Relaxed structures from a DFT study of these cases:
- bis(cyclopentadienyl)dimethylhafnium adsorbed on TiN(111), with a full layer of O in the places of the next N, and H on one O in three
- the reaction O-H* + HfCp2Me2 → O-Hf(C5H5)2Me* + CH4 (HfCp2Me2 = bis(cyclopentadienyl)dimethylhafnium) on TiN(111), with a full layer of O in the places of the next N, and H on one O in three
- the reaction O-H* + HfCp2Me2 → O-Hf(C5H5)Me2* + CpH (HfCp2Me2 = bis(cyclopentadienyl)dimethylhafnium) on TiN(111), with a full layer of O in the places of the next N, and H on one O in three

They can include metastable forms and reference structures, such as a clean host or a free molecule. Learned potentials proposed many of the starting structures, and made any amorphous part.

A slab (C11H16HfN36O24Ti48), relaxed in r2SCAN+rVV10 with the first 48 atoms held:
136
Lattice="10.3475 0 0 -5.1737 8.9612 0 0 0 32.5" pbc="T T F"
O 1.725 0 6
O 6.898 0 6
O -0.862 1.494 6
O 4.311 1.494 6
O 1.725 2.987 6
O 6.898 2.987 6
O -0.862 4.481 6
O 4.311 4.481 6
O -3.449 5.974 6
O 1.725 5.974 6
O -0.862 7.468 6
O 4.312 7.468 6
Ti 3.449 0 6.95
Ti 8.623 0 6.95
Ti 0.862 1.494 6.95
Ti 6.036 1.494 6.95
Ti -1.725 2.987 6.95
Ti 3.449 2.987 6.95
Ti 0.862 4.481 6.95
Ti 6.036 4.481 6.95
Ti -1.725 5.974 6.95
Ti 3.449 5.974 6.95
Ti -4.311 7.468 6.95
Ti 0.862 7.468 6.95
N 0 0 8.17
N 5.174 0 8.17
N 2.587 1.494 8.17
N 7.761 1.494 8.17
N 0 2.987 8.17
N 5.174 2.987 8.17
N -2.587 4.481 8.17
N 2.587 4.481 8.17
N 0 5.974 8.17
N 5.174 5.974 8.17
N -2.587 7.468 8.17
N 2.587 7.468 8.17
Ti 1.725 0 9.389
Ti 6.898 0 9.389
Ti -0.862 1.494 9.389
Ti 4.311 1.494 9.389
Ti 1.725 2.987 9.389
Ti 6.898 2.987 9.389
Ti -0.862 4.481 9.389
Ti 4.311 4.481 9.389
Ti -3.449 5.974 9.389
Ti 1.725 5.974 9.389
Ti -0.862 7.468 9.389
Ti 4.312 7.468 9.389
N 0.864 1.493 10.61
N 6.029 1.496 10.614
N -1.721 2.99 10.613
N 3.455 2.982 10.614
N 0.858 4.478 10.611
N 6.034 4.477 10.613
N -1.73 5.979 10.613
N 3.45 5.978 10.613
N -4.304 7.466 10.613
N 0.861 7.469 10.61
N -1.728 8.954 10.614
N 3.449 8.957 10.611
Ti 5.167 0.001 11.845
Ti 2.591 1.488 11.844
Ti 7.755 1.492 11.83
Ti 0.008 2.975 11.83
Ti 5.18 2.997 11.844
Ti -2.587 4.484 11.84
Ti 2.588 4.475 11.83
Ti -0.008 5.973 11.834
Ti 5.177 5.976 11.84
Ti 2.573 7.469 11.83
Ti -5.171 8.954 11.834
Ti -2.587 7.467 11.859
N -0.862 1.509 13.051
N 4.307 1.486 13.084
N 1.714 2.989 13.058
N 6.881 2.983 13.065
N -0.863 4.479 13.065
N 4.317 4.463 13.065
N -3.442 5.986 13.074
N 1.738 5.982 13.051
N -0.885 7.469 13.073
N 4.311 7.466 13.065
N -3.437 8.942 13.073
N 1.733 8.953 13.057
Ti 8.662 0.069 14.231
Ti 0.899 1.435 14.209
Ti 8.54 2.993 14.241
Ti 0.903 4.548 14.231
Ti 6.071 4.541 14.238
Ti 3.496 5.905 14.242
Ti 0.794 7.47 14.207
Ti 3.456 0.011 14.32
Ti 6.066 1.42 14.253
Ti 3.371 2.976 14.254
Ti -1.723 5.961 14.296
Ti 6.024 7.462 14.295
O 10.336 0.015 15.216
O 0.019 5.971 15.216
O 2.574 1.497 15.274
O 7.765 1.491 15.256
O -2.578 4.469 15.259
O 2.583 4.482 15.256
O 5.16 5.976 15.26
O 0.01 8.952 15.273
O 0 2.983 15.377
O 5.178 2.994 15.389
O 2.583 7.466 15.377
O -2.62 7.408 15.621
H 0.017 2.914 16.338
H 5.226 3.074 16.35
H 2.516 7.448 16.338
H 1.298 0.934 16.964
H 0.164 7.571 16.95
H -0.607 4.999 17.129
H 4.641 7.928 17.111
H 7.049 4.408 17.476
H 5.502 5.292 17.466
C 1.098 0.301 17.811
Hf -2.768 7.145 17.788
C -0.278 7.088 17.803
C -0.694 5.742 17.902
C 5.318 8.222 17.892
C 6.465 5.188 17.973
C 1.839 0.308 19.011
H 6.277 4.87 19.002
C -0.646 7.747 18.996
C -1.3 5.565 19.165
C 5.461 7.599 19.151
H -0.451 8.783 19.227
H 2.633 0.997 19.256
H -1.725 4.648 19.54
H 4.881 6.766 19.513
C -1.261 6.796 19.845
C -3.851 8.249 19.847
H -1.624 6.974 20.844
H -3.523 8.017 20.846

A slab (C12H20HfN36O24Ti48, net moment 0.6 μB), relaxed in r2SCAN+rVV10 with the first 48 atoms held:
141
Lattice="10.3475 0 0 -5.1737 8.9612 0 0 0 32.5" pbc="T T F"
O 1.725 0 6
O 6.898 0 6
O -0.862 1.494 6
O 4.311 1.494 6
O 1.725 2.987 6
O 6.898 2.987 6
O -0.862 4.481 6
O 4.311 4.481 6
O -3.449 5.974 6
O 1.725 5.974 6
O -0.862 7.468 6
O 4.312 7.468 6
Ti 3.449 0 6.95
Ti 8.623 0 6.95
Ti 0.862 1.494 6.95
Ti 6.036 1.494 6.95
Ti -1.725 2.987 6.95
Ti 3.449 2.987 6.95
Ti 0.862 4.481 6.95
Ti 6.036 4.481 6.95
Ti -1.725 5.974 6.95
Ti 3.449 5.974 6.95
Ti -4.311 7.468 6.95
Ti 0.862 7.468 6.95
N 0 0 8.17
N 5.174 0 8.17
N 2.587 1.494 8.17
N 7.761 1.494 8.17
N 0 2.987 8.17
N 5.174 2.987 8.17
N -2.587 4.481 8.17
N 2.587 4.481 8.17
N 0 5.974 8.17
N 5.174 5.974 8.17
N -2.587 7.468 8.17
N 2.587 7.468 8.17
Ti 1.725 0 9.389
Ti 6.898 0 9.389
Ti -0.862 1.494 9.389
Ti 4.311 1.494 9.389
Ti 1.725 2.987 9.389
Ti 6.898 2.987 9.389
Ti -0.862 4.481 9.389
Ti 4.311 4.481 9.389
Ti -3.449 5.974 9.389
Ti 1.725 5.974 9.389
Ti -0.862 7.468 9.389
Ti 4.312 7.468 9.389
N 0.861 1.499 10.611
N 6.036 1.492 10.612
N -1.718 2.989 10.612
N 3.454 2.985 10.612
N 0.862 4.481 10.613
N 6.034 4.475 10.611
N -1.729 5.978 10.612
N 3.448 5.974 10.611
N 0.863 7.467 10.61
N 6.034 7.467 10.613
N -1.73 8.957 10.613
N 3.448 8.959 10.609
Ti 0.005 0.007 11.828
Ti 2.584 1.495 11.843
Ti 7.765 1.501 11.825
Ti 0.006 2.994 11.847
Ti 5.18 2.976 11.842
Ti 2.59 4.471 11.829
Ti 7.758 4.479 11.84
Ti -0.011 5.976 11.826
Ti 5.177 5.967 11.83
Ti -2.599 7.468 11.843
Ti 2.587 7.466 11.842
Ti -0.008 8.96 11.828
N 4.314 1.508 13.066
N 9.484 1.489 13.07
N 1.707 2.984 13.069
N 6.881 2.988 13.062
N -0.857 4.466 13.065
N 4.308 4.482 13.071
N -3.439 5.986 13.066
N 1.727 5.977 13.058
N -0.859 7.466 13.072
N 4.306 7.464 13.055
N -3.441 8.949 13.066
N 1.727 8.953 13.054
Ti 3.49 0.063 14.243
Ti 0.898 1.421 14.247
Ti 6.074 1.427 14.234
Ti 3.365 2.99 14.248
Ti 8.543 2.979 14.238
Ti 0.9 4.543 14.245
Ti 6.073 4.551 14.241
Ti -1.682 5.904 14.249
Ti 5.963 7.466 14.244
Ti 8.63 0.003 14.288
Ti 3.454 5.966 14.305
Ti 0.855 7.462 14.305
O 2.587 1.488 15.273
O 7.759 1.481 15.271
O 2.59 4.485 15.272
O 7.759 4.475 15.263
O 0.001 5.976 15.267
O 5.167 5.97 15.268
O 2.593 7.465 15.251
O 0 8.955 15.26
O 5.166 8.96 15.269
O -0.009 2.986 15.384
O 5.175 2.99 15.382
O -2.584 7.467 15.387
H -0.071 3.011 16.346
H 5.189 3.042 16.343
H -2.546 7.469 16.351
H 1.995 8.89 17.034
H 4.332 7.221 17.195
H 8.461 2.369 17.427
H 5.042 0.979 17.482
H 0.665 0.414 17.636
H 1.582 6.391 17.585
C 1.469 8.579 17.949
C 1.027 7.224 17.997
C 4.616 7.599 18.166
C 5.43 0.463 18.374
C -4.928 8.741 18.404
C 8.683 2.39 18.505
H -0.666 2.814 18.648
C -0.252 7.141 18.582
H -0.781 6.216 18.776
C -0.725 8.402 18.849
H 7.966 3.093 18.954
H 5.613 1.249 19.125
Hf 8.32 0.345 19.258
H -1.668 8.644 19.32
C 4.239 7.065 19.42
H 3.601 6.208 19.574
C -4.818 8.912 19.806
H 0.879 0.752 20.308
C 4.805 7.871 20.437
C 7.421 0.564 21.261
H 6.766 1.447 21.258
H 1.599 8.656 21.447
H 4.691 7.73 21.5
H 8.085 0.658 22.123

A slab (C7H14HfN36O24Ti48), relaxed in r2SCAN+rVV10 with the first 48 atoms held:
130
Lattice="10.3475 0 0 -5.1737 8.9612 0 0 0 32.5" pbc="T T F"
O 1.725 0 6
O 6.898 0 6
O -0.862 1.494 6
O 4.311 1.494 6
O 1.725 2.987 6
O 6.898 2.987 6
O -0.862 4.481 6
O 4.311 4.481 6
O -3.449 5.974 6
O 1.725 5.974 6
O -0.862 7.468 6
O 4.312 7.468 6
Ti 3.449 0 6.95
Ti 8.623 0 6.95
Ti 0.862 1.494 6.95
Ti 6.036 1.494 6.95
Ti -1.725 2.987 6.95
Ti 3.449 2.987 6.95
Ti 0.862 4.481 6.95
Ti 6.036 4.481 6.95
Ti -1.725 5.974 6.95
Ti 3.449 5.974 6.95
Ti -4.311 7.468 6.95
Ti 0.862 7.468 6.95
N 0 0 8.17
N 5.174 0 8.17
N 2.587 1.494 8.17
N 7.761 1.494 8.17
N 0 2.987 8.17
N 5.174 2.987 8.17
N -2.587 4.481 8.17
N 2.587 4.481 8.17
N 0 5.974 8.17
N 5.174 5.974 8.17
N -2.587 7.468 8.17
N 2.587 7.468 8.17
Ti 1.725 0 9.389
Ti 6.898 0 9.389
Ti -0.862 1.494 9.389
Ti 4.311 1.494 9.389
Ti 1.725 2.987 9.389
Ti 6.898 2.987 9.389
Ti -0.862 4.481 9.389
Ti 4.311 4.481 9.389
Ti -3.449 5.974 9.389
Ti 1.725 5.974 9.389
Ti -0.862 7.468 9.389
Ti 4.312 7.468 9.389
N 0.863 1.501 10.611
N 6.033 1.495 10.611
N -1.718 2.989 10.611
N 3.454 2.989 10.618
N 0.862 4.479 10.614
N 6.033 4.476 10.617
N -1.728 5.973 10.619
N 3.449 5.974 10.61
N -4.309 7.465 10.61
N 0.862 7.464 10.608
N -1.73 8.955 10.613
N 3.447 8.959 10.605
Ti -0.001 0.003 11.824
Ti 2.587 1.493 11.838
Ti 7.761 1.507 11.814
Ti 2.587 4.483 11.843
Ti 0.001 5.98 11.837
Ti 5.176 5.971 11.84
Ti -2.596 7.463 11.846
Ti 2.584 7.462 11.838
Ti -0.011 8.959 11.823
Ti 0.002 2.993 11.856
Ti 5.186 2.97 11.856
Ti 7.758 4.467 11.851
N 4.311 7.448 13.038
N 1.716 8.955 13.029
N -0.856 1.509 13.053
N 4.308 1.507 13.064
N 1.711 2.986 13.073
N 6.885 2.988 13.072
N -0.86 4.459 13.079
N 4.307 4.486 13.083
N -3.439 5.979 13.075
N 1.73 5.983 13.068
N -0.867 7.465 13.073
N -3.434 8.946 13.067
Ti 8.664 0.001 14.165
Ti 0.905 1.419 14.245
Ti 6.06 1.437 14.207
Ti 5.958 7.47 14.247
Ti 3.519 0.062 14.259
Ti 3.364 3.002 14.263
Ti 8.54 2.959 14.26
Ti 0.9 4.543 14.261
Ti 6.06 4.554 14.268
Ti -1.689 5.89 14.255
Ti 3.442 5.986 14.302
Ti 0.842 7.453 14.274
O 2.59 1.485 15.26
O 2.587 4.495 15.274
O 7.756 4.46 15.273
O -0.003 5.98 15.267
O 5.169 5.984 15.273
O 2.57 7.614 15.346
O 0.03 8.948 15.282
O 5.153 8.953 15.252
O 7.748 1.375 15.372
O 0.004 2.975 15.369
O 5.163 2.982 15.361
O -2.586 7.465 15.382
H -0.032 2.879 16.334
H 5.198 2.873 16.326
H -2.595 7.465 16.345
Hf 7.663 0.062 17.163
H 1.186 6.185 17.314
H 3.87 6.227 17.402
H -0.085 1.158 17.478
H 5.095 1.27 17.467
H -1.359 2.428 17.518
H 6.429 2.482 17.544
C 9.284 1.436 17.888
C 6.084 1.494 17.883
C 1.788 6.775 17.989
C 3.205 6.798 18.034
H 9.392 1.521 18.97
H 5.971 1.563 18.966
C 1.309 7.689 18.951
C 3.592 7.724 19.025
H 0.274 7.923 19.145
H 4.605 7.986 19.287
C 2.423 8.283 19.585
H 7.561 0.096 20.335

A slab (C7H14HfN36O24Ti48), relaxed in r2SCAN+rVV10 with the first 48 atoms held:
130
Lattice="10.3475 0 0 -5.1737 8.9612 0 0 0 32.5" pbc="T T F"
O 1.725 0 6
O 6.898 0 6
O -0.862 1.494 6
O 4.312 1.494 6
O 1.725 2.987 6
O 6.898 2.987 6
O -0.862 4.481 6
O 4.312 4.481 6
O -3.449 5.974 6
O 1.725 5.974 6
O -0.862 7.468 6
O 4.312 7.468 6
Ti 3.449 0 6.95
Ti 8.623 0 6.95
Ti 0.862 1.494 6.95
Ti 6.036 1.494 6.95
Ti -1.725 2.987 6.95
Ti 3.449 2.987 6.95
Ti 0.862 4.481 6.95
Ti 6.036 4.481 6.95
Ti -1.725 5.974 6.95
Ti 3.449 5.974 6.95
Ti -4.312 7.468 6.95
Ti 0.862 7.468 6.95
N 0 0 8.169
N 5.174 0 8.169
N 2.587 1.494 8.169
N 7.761 1.494 8.169
N 0 2.987 8.169
N 5.174 2.987 8.169
N -2.587 4.481 8.169
N 2.587 4.481 8.169
N 0 5.974 8.169
N 5.174 5.974 8.169
N -2.587 7.468 8.169
N 2.587 7.468 8.169
Ti 1.725 0 9.389
Ti 6.898 0 9.389
Ti -0.862 1.494 9.389
Ti 4.312 1.494 9.389
Ti 1.725 2.987 9.389
Ti 6.898 2.987 9.389
Ti -0.862 4.481 9.389
Ti 4.312 4.481 9.389
Ti -3.449 5.974 9.389
Ti 1.725 5.974 9.389
Ti -0.862 7.468 9.389
Ti 4.312 7.468 9.389
N 0.863 1.499 10.613
N 6.035 1.494 10.611
N -1.718 2.988 10.613
N 3.453 2.989 10.616
N 0.861 4.479 10.616
N 6.032 4.476 10.614
N -1.729 5.974 10.615
N 3.449 5.976 10.611
N -4.308 7.467 10.613
N 0.864 7.466 10.609
N -1.73 8.957 10.613
N 3.449 8.958 10.607
Ti 5.16 0 11.819
Ti 10.338 0.005 11.83
Ti 2.591 1.495 11.844
Ti 7.764 1.502 11.819
Ti 2.586 4.481 11.841
Ti 7.757 4.473 11.844
Ti -0.003 5.985 11.838
Ti 5.175 5.974 11.84
Ti 2.588 7.464 11.84
Ti 0.003 2.988 11.855
Ti 5.186 2.967 11.851
Ti -2.588 7.466 11.852
N 1.727 8.955 13.034
N -0.859 1.499 13.07
N 4.306 1.506 13.06
N 1.71 2.983 13.072
N 6.887 2.993 13.062
N -0.866 4.454 13.075
N 4.305 4.489 13.079
N -3.438 5.981 13.07
N 1.736 5.976 13.058
N -0.871 7.469 13.075
N 4.303 7.456 13.053
N -3.426 8.95 13.072
Ti 8.67 0.002 14.236
Ti 6.056 1.449 14.189
Ti 0.898 4.538 14.244
Ti 0.837 7.437 14.236
Ti 5.966 7.461 14.238
Ti 3.534 0.063 14.269
Ti 0.921 1.419 14.253
Ti 8.528 2.944 14.265
Ti 3.369 3.006 14.258
Ti 6.057 4.556 14.257
Ti -1.693 5.882 14.255
Ti 3.439 5.995 14.316
O -0.005 5.967 15.243
O -5.163 8.958 15.235
O 7.701 1.382 15.343
O 2.603 1.49 15.266
O 5.164 2.995 15.337
O 2.579 4.493 15.272
O 7.75 4.46 15.268
O 5.169 5.982 15.266
O 5.278 0.002 15.362
O -0.002 2.975 15.381
O -2.584 7.466 15.387
O 2.539 7.582 15.361
H 5.248 2.914 16.303
H 0.01 2.952 16.346
H -2.664 7.483 16.347
Hf 1.8 8.9 17.09
H 1.74 5.764 17.226
H -0.647 6.949 17.297
H 9.301 1.462 17.365
H 6.623 2.756 17.408
H 4.583 8.756 17.701
H 5.023 1.998 17.78
C 8.983 0.55 17.878
C 6.116 1.897 17.867
C 1.448 6.557 17.897
C 0.185 7.195 17.935
H 6.314 1.985 18.94
C 2.271 7.172 18.864
C 0.228 8.197 18.93
H 8.968 0.757 18.952
H 3.304 6.935 19.063
H -0.573 8.871 19.19
C 1.517 8.183 19.5
H 1.878 8.858 20.26
